Relaxed structures: Fm-3m LiBr(100) on Pnnm FeAs2(101)

5 cells of LiBr(100) on 2 of FeAs2(101), with [031] along [1-1-1]; the film is strained by −1.8% and −2.2% in the plane and +1.6% along its normal. The learned potential PET-MAD placed the film on the substrate, for up to three pairs of terminations. DFT then relaxed up to 6 Å on each side of the interface, with the rest of the substrate held and the rest of the film rigid, and the same atoms of each slab alone.

The interface (72 As, 35 Br, 36 Fe and 35 Li atoms), relaxed in r2SCAN+rVV10:
178
Lattice="5.9521 5.9724 0 -5.9521 5.9724 0 0 0 53.76" pbc="T T F"
As 0.867 1.219 6.763
As -3.843 4.206 6.757
As 2.109 4.206 6.757
As 0.867 7.192 6.763
Fe 0.061 5.087 7.185
Fe -3.034 8.074 7.188
Fe 2.918 8.074 7.188
Fe 0.061 11.059 7.185
As -0.834 2.955 7.334
As -2.14 5.944 7.334
As 3.812 5.944 7.334
As -0.834 8.928 7.334
As 2.159 2.828 9.2
As -5.133 5.809 9.201
As 0.819 5.809 9.201
As 2.159 8.8 9.2
Fe -0.011 3.637 9.636
Fe -2.964 6.624 9.634
Fe 2.988 6.624 9.634
Fe -0.011 9.609 9.636
As -0.828 1.507 10.038
As -2.146 4.496 10.039
As 3.806 4.496 10.039
As -0.828 7.479 10.038
As 0.818 4.431 11.676
As -3.794 7.417 11.676
As 2.158 7.417 11.676
As 0.818 10.403 11.676
Fe 0 2.266 12.124
Fe -2.976 5.252 12.124
Fe 2.976 5.252 12.124
Fe 0 8.238 12.124
As -2.158 3.087 12.573
As -0.818 6.073 12.573
As 5.134 6.073 12.573
As -2.158 9.059 12.573
As 0.818 3.058 14.189
As -3.794 6.044 14.189
As 2.158 6.044 14.189
As 0.818 9.03 14.189
Fe 0 0.893 14.637
Fe -2.976 3.879 14.637
Fe 2.976 3.879 14.637
Fe 0 6.865 14.637
As -0.818 4.7 15.086
As -2.158 7.686 15.086
As 3.794 7.686 15.086
As -0.818 10.672 15.086
As 0.818 1.685 16.702
As -3.794 4.671 16.702
As 2.158 4.671 16.702
As 0.818 7.657 16.702
Fe 0 5.492 17.15
Fe -2.976 8.478 17.15
Fe 2.976 8.478 17.15
Fe 0 11.464 17.15
As -0.818 3.327 17.599
As -2.158 6.313 17.599
As 3.794 6.313 17.599
As -0.818 9.299 17.599
As 2.158 3.298 19.215
As -5.134 6.284 19.215
As 0.818 6.284 19.215
As 2.158 9.27 19.215
Fe 0 4.119 19.663
Fe -2.976 7.105 19.663
Fe 2.976 7.105 19.663
Fe 0 10.091 19.663
As -0.818 1.954 20.112
As -2.158 4.94 20.112
As 3.794 4.94 20.112
As -0.818 7.926 20.112
As 0.818 4.911 21.728
As -3.794 7.897 21.728
As 2.158 7.897 21.728
As 0.818 10.884 21.728
Fe 0 2.746 22.176
Fe -2.976 5.732 22.176
Fe 2.976 5.732 22.176
Fe 0 8.718 22.176
As -2.158 3.567 22.625
As -0.818 6.553 22.625
As 5.134 6.553 22.625
As -2.158 9.539 22.625
As 0.828 3.523 24.249
As 2.144 6.498 24.242
As -3.798 6.5 24.256
As 0.825 9.479 24.262
Fe 0.01 1.369 24.712
Fe -2.998 4.368 24.687
Fe 2.97 4.37 24.695
Fe 0.013 7.344 24.673
As -2.159 2.175 25.073
As -0.835 5.172 25.093
As 5.138 5.169 25.133
As -2.145 8.141 25.095
As 0.83 2.114 26.864
As 2.103 5.05 26.901
As -3.8 5.067 26.897
As 0.832 8.035 26.896
Fe -2.921 2.944 27.072
Fe -0.079 5.916 27.086
Fe -2.913 8.894 27.082
Fe 5.899 5.953 27.243
As 3.777 6.816 27.469
As -0.89 9.76 27.454
As -0.883 3.801 27.55
As -2.145 6.803 27.619
Br -5.398 6.187 29.813
Li 1.895 9.723 30.247
Li -2.863 7.419 30.439
Br 1.821 3.772 30.577
Br -0.473 8.597 30.644
Li -0.566 2.615 30.681
Li 4.203 4.965 30.72
Br 3.01 7.337 30.69
Br -1.804 4.99 30.785
Li 0.623 6.125 30.8
Li 1.844 3.767 33.321
Br -2.954 7.368 33.347
Li -0.525 8.556 33.335
Br -0.52 2.533 33.36
Li -1.775 4.968 33.391
Br 4.256 4.987 33.359
Br 0.645 6.154 33.427
Li 3.002 7.391 33.367
Br 1.817 9.768 33.437
Li -5.266 6.149 33.598
Li -0.535 2.575 36.155
Br 1.846 3.769 36.155
Br -1.725 4.964 36.155
Li 4.227 4.964 36.155
Br -5.297 6.158 36.155
Li 0.655 6.158 36.155
Li -2.916 7.353 36.155
Br 3.036 7.353 36.155
Br -0.535 8.547 36.155
Li 1.846 9.742 36.155
Br -0.535 2.575 38.92
Li 1.846 3.769 38.92
Li -1.725 4.964 38.92
Br 4.227 4.964 38.92
Li -5.297 6.158 38.92
Br 0.655 6.158 38.92
Br -2.916 7.353 38.92
Li 3.036 7.353 38.92
Li -0.535 8.547 38.92
Br 1.846 9.742 38.92
Li -0.535 2.575 41.685
Br 1.846 3.769 41.685
Br -1.725 4.964 41.685
Li 4.227 4.964 41.685
Br -5.297 6.158 41.685
Li 0.655 6.158 41.685
Li -2.916 7.353 41.685
Br 3.036 7.353 41.685
Br -0.535 8.547 41.685
Li 1.846 9.742 41.685
Br -0.529 2.574 44.4
Br 4.233 4.963 44.4
Br 0.662 6.157 44.4
Br -2.91 7.352 44.4
Br 1.852 9.741 44.4
Li 1.86 3.776 44.494
Li -1.712 4.971 44.494
Li -5.283 6.165 44.494
Li 3.05 7.36 44.494
Li -0.521 8.554 44.494
Li -0.538 2.578 46.973
Li 4.224 4.967 46.973
Li 0.652 6.161 46.973
Li -2.919 7.355 46.973
Li 1.843 9.744 46.973
Br 1.842 3.768 47.225
Br -1.73 4.962 47.225
Br -5.301 6.157 47.225
Br 3.032 7.351 47.225
Br -0.539 8.546 47.225

The strained slab of Fm-3m LiBr(100) alone (35 Br and 35 Li atoms), relaxed in r2SCAN+rVV10:
70
Lattice="5.9521 5.9724 0 -5.9521 5.9724 0 0 0 30.24" pbc="T T F"
Br 2.045 3.438 6.819
Br -1.526 4.631 6.817
Br -5.096 5.828 6.818
Br 3.237 7.02 6.817
Br -0.335 8.217 6.814
Li -0.332 2.246 7.071
Li 4.44 4.635 7.071
Li 0.869 5.83 7.068
Li -2.714 7.029 7.071
Li 2.058 9.414 7.069
Li 2.053 3.445 9.538
Li -1.521 4.641 9.529
Li -5.094 5.833 9.543
Li -0.328 8.223 9.528
Br -0.328 2.246 9.646
Br 4.437 4.635 9.645
Br 0.861 5.83 9.644
Br -2.708 7.024 9.646
Li 3.242 7.028 9.551
Br 2.051 9.411 9.644
Li -0.331 2.245 12.357
Br 2.05 3.44 12.357
Br -1.522 4.634 12.357
Li 4.43 4.634 12.357
Br -5.093 5.829 12.357
Li 0.859 5.829 12.357
Li -2.712 7.023 12.357
Br 3.24 7.023 12.357
Br -0.331 8.218 12.357
Li 2.05 9.412 12.357
Br -0.331 2.245 15.121
Li 2.05 3.44 15.121
Li -1.522 4.634 15.121
Br 4.43 4.634 15.121
Li -5.093 5.829 15.121
Br 0.859 5.829 15.121
Br -2.712 7.023 15.121
Li 3.24 7.023 15.121
Li -0.331 8.218 15.121
Br 2.05 9.412 15.121
Li -0.331 2.245 17.886
Br 2.05 3.44 17.886
Br -1.522 4.634 17.886
Li 4.43 4.634 17.886
Br -5.093 5.829 17.886
Li 0.859 5.829 17.886
Li -2.712 7.023 17.886
Br 3.24 7.023 17.886
Br -0.331 8.218 17.886
Li 2.05 9.412 17.886
Br -0.325 2.245 20.602
Br 4.437 4.633 20.602
Br 0.865 5.828 20.602
Br -2.706 7.022 20.602
Br 2.056 9.411 20.602
Li 2.063 3.447 20.696
Li -1.508 4.641 20.696
Li -5.079 5.836 20.696
Li 3.254 7.03 20.696
Li -0.318 8.225 20.696
Li -0.334 2.248 23.174
Li 4.427 4.637 23.174
Li 0.856 5.831 23.174
Li -2.715 7.026 23.174
Li 2.046 9.415 23.174
Br 2.045 3.438 23.426
Br -1.526 4.633 23.426
Br -5.097 5.827 23.426
Br 3.236 7.022 23.426
Br -0.336 8.216 23.426
